Relaxed crystal structures

CsCuSiS3 (C2/m), relaxed in r2SCAN+rVV10:
{"group": "C2/m", "cell": {"a": 13.132, "b": 7.226, "c": 7.247, "beta": 110.92}, "sites": [["Cs", "4i", 0.1541, 0.5, 0.2567], ["Cu", "4h", 0, 0.2254, 0.5], ["Si", "4i", 0.0651, 0, 0.875], ["S", "8j", 0.119, 0.2483, 0.7894], ["S", "4i", 0.1105, 0, 0.1963]]}

RbCuSiS3 (C2/m), relaxed in r2SCAN+rVV10:
{"group": "C2/m", "cell": {"a": 12.888, "b": 7.068, "c": 7.145, "beta": 109.6}, "sites": [["Rb", "4i", 0.1534, 0.5, 0.2344], ["Cu", "4h", 0, 0.2436, 0.5], ["Si", "4i", 0.0666, 0, 0.8733], ["S", "8j", 0.1223, 0.2538, 0.7867], ["S", "4i", 0.1109, 0, 0.1969]]}

Cs4Cu3AuSi4S12 (C2), relaxed in r2SCAN+rVV10:
{"group": "C2", "cell": {"a": 13.044, "b": 7.209, "c": 14.953, "beta": 111.94}, "sites": [["Cs", "4c", 0.1598, 0.5, 0.3711], ["Cs", "4c", 0.8483, 0.4961, 0.1167], ["Cu", "2a", 0, 0.2189, 0], ["Cu", "2a", 0, 0.7735, 0], ["Au", "2b", 0, 0.2443, 0.5], ["Cu", "2b", 0, 0.7783, 0.5], ["Si", "4c", 0.0696, -0.0045, 0.1842], ["Si", "4c", 0.9422, -0.0031, 0.3061], ["S", "4c", 0.1216, 0.2448, 0.1417], ["S", "4c", 0.1224, 0.7474, 0.1414], ["S", "4c", 0.8859, 0.2513, 0.34], ["S", "4c", 0.8909, 0.7525, 0.3532], ["S", "4c", 0.1194, -0.0019, 0.341], ["S", "4c", 0.892, -0.0085, 0.1495]]}

CsCuSiS3 (C2/m), relaxed in PBEsol:
{"group": "C2/m", "cell": {"a": 13.173, "b": 7.23, "c": 7.332, "beta": 110.36}, "sites": [["Cs", "4i", 0.1531, 0.5, 0.2388], ["Cu", "4h", 0, 0.2147, 0.5], ["Si", "4i", 0.0621, 0, 0.8714], ["S", "8j", 0.1161, 0.2477, 0.784], ["S", "4i", 0.1115, 0, 0.1896]]}

CsCuSiS3 (P21/c), relaxed in r2SCAN+rVV10:
{"group": "P2_1/c", "cell": {"a": 7.449, "b": 12.604, "c": 8.175, "beta": 123.55}, "sites": [["Cs", "4e", 0.1795, 0.175, 0.5054], ["Cu", "4e", 0.5794, 0.1148, 0.1122], ["Si", "4e", 0.2208, 0.9655, 0.0909], ["S", "4e", 0.4789, 0.0609, 0.2958], ["S", "4e", 0.7069, 0.1869, 0.9607], ["S", "4e", 0.9948, 0.949, 0.1807]]}

CsCuSiS3 (C2221), relaxed in r2SCAN+rVV10:
{"group": "C222_1", "cell": {"a": 9.493, "b": 11.937, "c": 5.495}, "sites": [["Cs", "4b", 0, 0.665, 0.25], ["Cu", "4a", 0.7863, 0, 0], ["Si", "4a", 0.1302, 0, 0], ["S", "4b", 0, 0.1015, 0.25], ["S", "8c", 0.2476, 0.8835, 0.1994]]}

CsCuSiS3 (P21), relaxed in r2SCAN+rVV10:
{"group": "P2_1", "cell": {"a": 7.799, "b": 5.509, "c": 7.514, "beta": 104.67}, "sites": [["Cs", "2a", 0.6479, 0.25, 0.3082], ["Cu", "2a", 0.8051, -0.0266, 0.7571], ["Si", "2a", 0.1188, -0.0301, 0.1428], ["S", "2a", 0.1086, 0.2172, 0.9095], ["S", "2a", 0.1039, 0.1657, 0.376], ["S", "2a", 0.3516, 0.7677, 0.1679]]}

Cs2Cu2TiGeS6 (C2), relaxed in r2SCAN+rVV10:
{"group": "C2", "cell": {"a": 11.519, "b": 9.52, "c": 5.626, "beta": 90.94}, "sites": [["Cs", "4c", 0.6618, 0, 0.2524], ["Ti", "2a", 0, 0.1368, 0], ["Cu", "2a", 0, 0.8383, 0], ["Ge", "2b", 0, 0.8495, 0.5], ["Cu", "2b", 0, 0.1531, 0.5], ["S", "4c", 0.1128, 0.9937, 0.2567], ["S", "4c", 0.8882, 0.266, 0.2297], ["S", "4c", 0.8822, 0.7334, 0.2701]]}

CsCuTiSeS2 (C2221), relaxed in r2SCAN+rVV10:
{"group": "C222_1", "cell": {"a": 9.67, "b": 11.697, "c": 5.643}, "sites": [["Cs", "4b", 0, 0.6637, 0.25], ["Cu", "4a", 0.8481, 0, 0], ["Ti", "4a", 0.1472, 0, 0], ["Se", "4b", 0, 0.125, 0.25], ["S", "8c", 0.2754, 0.8946, 0.2388]]}

CsCuTiSeS2 (Cmcm), relaxed in r2SCAN+rVV10:
{"group": "Cmcm", "cell": {"a": 3.647, "b": 15.671, "c": 9.726}, "sites": [["Cs", "4c", 0, 0.754, 0.25], ["Cu", "4c", 0, 0.4644, 0.25], ["Ti", "4a", 0, 0, 0], ["Se", "4c", 0, 0.0629, 0.25], ["S", "8f", 0, 0.3964, 0.0482]]}

CsCuTiSeS2 (P21), relaxed in r2SCAN+rVV10:
{"group": "P2_1", "cell": {"a": 7.602, "b": 5.599, "c": 7.631, "beta": 99.66}, "sites": [["Cs", "2a", 0.6548, 0.25, 0.3232], ["Cu", "2a", 0.8555, -0.001, 0.8563], ["Ti", "2a", 0.1399, -0.0043, 0.143], ["S", "2a", 0.1145, 0.2473, 0.892], ["Se", "2a", 0.1571, 0.2393, 0.3944], ["S", "2a", 0.3751, 0.76, 0.1624]]}

CsCuTiSeS2 (Cmc21), relaxed in r2SCAN+rVV10:
{"group": "Cmc2_1", "cell": {"a": 3.658, "b": 15.332, "c": 10.082}, "sites": [["Cs", "4a", 0, 0.7436, 0.245], ["Cu", "4a", 0, 0.4648, 0.246], ["Ti", "4a", 0, 0.0035, 0.0391], ["S", "4a", 0, 0.0542, 0.2492], ["S", "4a", 0, 0.3964, 0.0482], ["Se", "4a", 0, 0.3891, 0.4528]]}

CsCuTiSeS2 (Cmc21), relaxed in r2SCAN+rVV10:
{"group": "Cmc2_1", "cell": {"a": 3.642, "b": 15.646, "c": 9.924}, "sites": [["Cs", "4a", 0, 0.7559, 0.248], ["Cu", "4a", 0, 0.4648, 0.2498], ["Ti", "4a", 0, 0.0058, 0.0273], ["Se", "4a", 0, 0.0649, 0.2525], ["S", "4a", 0, 0.3989, 0.0506], ["S", "4a", 0, 0.3975, 0.4504]]}

CsCuTiSeS2 (Pnma), relaxed in r2SCAN+rVV10:
{"group": "Pnma", "cell": {"a": 10.045, "b": 3.658, "c": 15.321}, "sites": [["Cs", "4c", 0.2585, 0.75, 0.4934], ["Cu", "4c", 0.2508, 0.75, 0.2147], ["Ti", "4c", 0.0422, 0.25, 0.255], ["S", "4c", 0.2541, 0.25, 0.3042], ["S", "4c", 0.0515, 0.75, 0.1474], ["Se", "4c", 0.457, 0.75, 0.1374]]}
